Relaxed structures from a DFT study of the gas-phase ligand exchange Ta((CH3)3CN)(N(CH3)2)3 + AlH3 → TaH((CH3)3CN)(N(CH3)2)2 + AlH2(N(CH3)2)

They can include metastable forms and fragments. Learned potentials proposed many of the starting structures.

A free molecule (10 C, 27 H, 4 N and 1 Ta atoms, singlet), relaxed in ωB97X-D3(BJ):
42
pbc="F F F"
Ta 0.114 -0.313 0.471
C -1.107 2.781 -1.73
H -0.393 3.323 -1.089
H -1.333 3.408 -2.608
H -2.037 2.63 -1.16
C -0.518 1.427 -2.153
C 0.784 1.648 -2.938
H 1.221 0.681 -3.233
H 1.518 2.184 -2.316
H 0.602 2.241 -3.85
C -1.53 0.67 -3.027
H -2.461 0.493 -2.466
H -1.775 1.242 -3.937
H -1.118 -0.305 -3.331
N -0.234 0.646 -0.977
C 3.046 -0.629 -0.563
H 2.724 0.22 -1.181
H 3.339 -1.456 -1.239
H 3.952 -0.324 -0.003
N 1.981 -1.028 0.333
C 2.349 -2.158 1.165
H 2.633 -3.039 0.557
H 3.202 -1.92 1.832
H 1.508 -2.474 1.806
C -1.396 -2.481 1.85
H -2.436 -2.371 2.214
H -0.741 -2.049 2.627
H -1.171 -3.565 1.794
N -1.202 -1.82 0.573
C -2.09 -2.326 -0.454
H -1.927 -3.407 -0.631
H -1.918 -1.795 -1.399
H -3.153 -2.194 -0.171
C -0.673 2.176 2.19
H -1.464 2.187 2.965
H 0.07 2.951 2.465
H -1.127 2.464 1.232
N -0.059 0.869 2.08
C 0.569 0.445 3.317
H -0.165 0.341 4.14
H 1.347 1.161 3.648
H 1.069 -0.532 3.196

A free molecule (8 C, 22 H, 3 N and 1 Ta atoms, singlet), relaxed in ωB97X-D3(BJ):
34
pbc="F F F"
Ta -1.109 0.153 0.121
C 2.67 -0.264 -1.016
H 2.809 0.594 -0.341
H 2.594 -1.175 -0.402
H 3.56 -0.35 -1.66
C 1.397 -0.081 -1.858
C 1.196 -1.292 -2.781
H 1.112 -2.216 -2.188
H 0.271 -1.174 -3.365
H 2.043 -1.402 -3.478
C 1.497 1.204 -2.693
H 2.351 1.158 -3.388
H 0.575 1.35 -3.276
H 1.629 2.079 -2.036
N 0.266 0.024 -0.97
C 0.269 2.702 1.281
H -0.096 3.737 1.146
H 0.818 2.664 2.242
H 0.972 2.473 0.47
N -0.832 1.755 1.266
C -1.794 2.009 2.326
H -1.339 1.915 3.331
H -2.228 3.022 2.24
H -2.638 1.299 2.274
C -2.428 -1.697 1.992
H -3.058 -0.791 1.969
H -2.07 -1.834 3.03
H -3.093 -2.545 1.744
N -1.331 -1.594 1.042
C -0.524 -2.797 0.986
H 0.287 -2.671 0.257
H -1.132 -3.671 0.683
H -0.076 -3.028 1.972
H -2.568 0.442 -0.921

The products' complex (1 Al, 10 C, 30 H, 4 N and 1 Ta atoms, singlet), relaxed in ωB97X-D3(BJ):
46
pbc="F F F"
Ta -0.758 0.07 0.261
C 2.821 -0.185 1.806
H 3.77 -0.702 2.027
H 2.06 -0.534 2.521
H 2.967 0.896 1.96
C 2.363 -0.458 0.368
C 2.136 -1.961 0.162
H 1.751 -2.155 -0.852
H 1.405 -2.348 0.884
H 3.079 -2.517 0.287
C 3.436 0.023 -0.621
H 3.108 -0.138 -1.659
H 3.647 1.097 -0.486
H 4.382 -0.519 -0.466
N 1.119 0.288 0.128
C -1.45 -2.922 0.579
H -0.682 -3.71 0.706
H -2.385 -3.297 1.038
H -1.618 -2.788 -0.498
N -1.023 -1.677 1.193
C -0.804 -1.84 2.621
H -0.465 -0.898 3.075
H -1.732 -2.148 3.138
H -0.036 -2.613 2.818
C -1.578 2.793 -1.25
H -1.342 3.847 -1.484
H -1.442 2.207 -2.168
H -2.643 2.75 -0.954
N -0.711 2.285 -0.183
C -0.799 3.174 0.986
H -0.127 2.826 1.782
H -1.825 3.189 1.393
H -0.505 4.205 0.718
C -3.046 -0.299 -1.306
H -3.317 -0.05 -0.258
H -3.497 0.476 -1.95
H -3.514 -1.273 -1.538
N -1.602 -0.35 -1.449
C -1.112 -0.602 -2.786
H -0.015 -0.555 -2.796
H -1.43 -1.599 -3.143
H -1.493 0.151 -3.5
Al 1.161 2.029 -0.662
H 1.269 1.993 -2.263
H -1.609 0.764 1.698
H 2.086 3.072 0.125

The reactants' complex (1 Al, 10 C, 30 H, 4 N and 1 Ta atoms, singlet), relaxed in ωB97X-D3(BJ):
46
pbc="F F F"
Ta 0.099 -0.654 0.247
C 0.767 2.322 -1.881
H 1.417 1.77 -2.577
H 0.677 3.362 -2.235
H 1.252 2.336 -0.892
C -0.608 1.644 -1.789
C -1.28 1.645 -3.169
H -2.255 1.137 -3.125
H -0.651 1.124 -3.911
H -1.438 2.673 -3.53
C -1.5 2.392 -0.791
H -1.017 2.444 0.194
H -1.699 3.419 -1.136
H -2.464 1.871 -0.677
N -0.407 0.255 -1.348
C 2.637 -1.581 1.578
H 1.943 -1.465 2.425
H 3.534 -0.972 1.802
H 2.952 -2.64 1.533
N 2.016 -1.154 0.338
C 2.926 -1.22 -0.795
H 3.802 -0.564 -0.633
H 3.295 -2.251 -0.947
H 2.424 -0.905 -1.72
C -2.543 -2.199 0.409
H -2.561 -3.295 0.264
H -2.642 -1.729 -0.579
H -3.422 -1.92 1.02
N -1.31 -1.781 1.056
C -1.116 -2.4 2.356
H -1.948 -2.153 3.042
H -0.186 -2.043 2.825
H -1.059 -3.501 2.276
C -0.935 1.058 2.588
H -0.639 0.94 3.648
H -1.259 2.107 2.451
H -1.8 0.409 2.392
N 0.167 0.723 1.7
C 1.312 1.588 1.936
H 1.647 1.525 2.989
H 1.066 2.647 1.73
H 2.154 1.303 1.289
Al -0.39 -1.223 -2.526
H 0.059 -2.153 -1.2
H -1.829 -1.7 -3.038
H 0.81 -1.189 -3.588

An intermediate (1 Al, 10 C, 30 H, 4 N and 1 Ta atoms, singlet), relaxed in ωB97X-D3(BJ):
46
pbc="F F F"
Ta 0.623 -0.214 -0.287
C -2.925 -1.492 1.029
H -3.951 -1.477 1.431
H -2.294 -2.087 1.707
H -2.938 -1.995 0.05
C -2.37 -0.066 0.883
C -2.305 0.615 2.259
H -1.619 0.071 2.927
H -3.299 0.645 2.734
H -1.941 1.65 2.162
C -3.284 0.746 -0.05
H -3.388 0.244 -1.024
H -4.29 0.856 0.386
H -2.868 1.75 -0.222
N -1.042 -0.147 0.325
C -0.852 -0.443 -2.971
H -1.178 -1.425 -3.363
H -1.642 -0.045 -2.325
H -0.73 0.237 -3.836
N 0.397 -0.559 -2.233
C 1.455 -1.077 -3.092
H 1.671 -0.375 -3.918
H 2.386 -1.229 -2.531
H 1.159 -2.047 -3.534
C 0.173 2.85 -0.344
H 0.562 3.878 -0.236
H -0.762 2.763 0.233
H -0.056 2.682 -1.406
N 1.158 1.865 0.116
C 1.418 2.009 1.559
H 2.169 1.272 1.881
H 0.496 1.846 2.141
H 1.813 3.013 1.789
C 0.85 -2.198 2.053
H 0.595 -3.264 1.897
H 1.544 -2.148 2.915
H -0.066 -1.659 2.317
N 1.461 -1.618 0.866
C 2.696 -2.319 0.539
H 2.507 -3.396 0.373
H 3.432 -2.23 1.36
H 3.16 -1.911 -0.368
Al 2.797 1.753 -0.908
H 2.531 2.272 -2.394
H 2.714 0.103 -0.832
H 4.032 2.301 -0.057
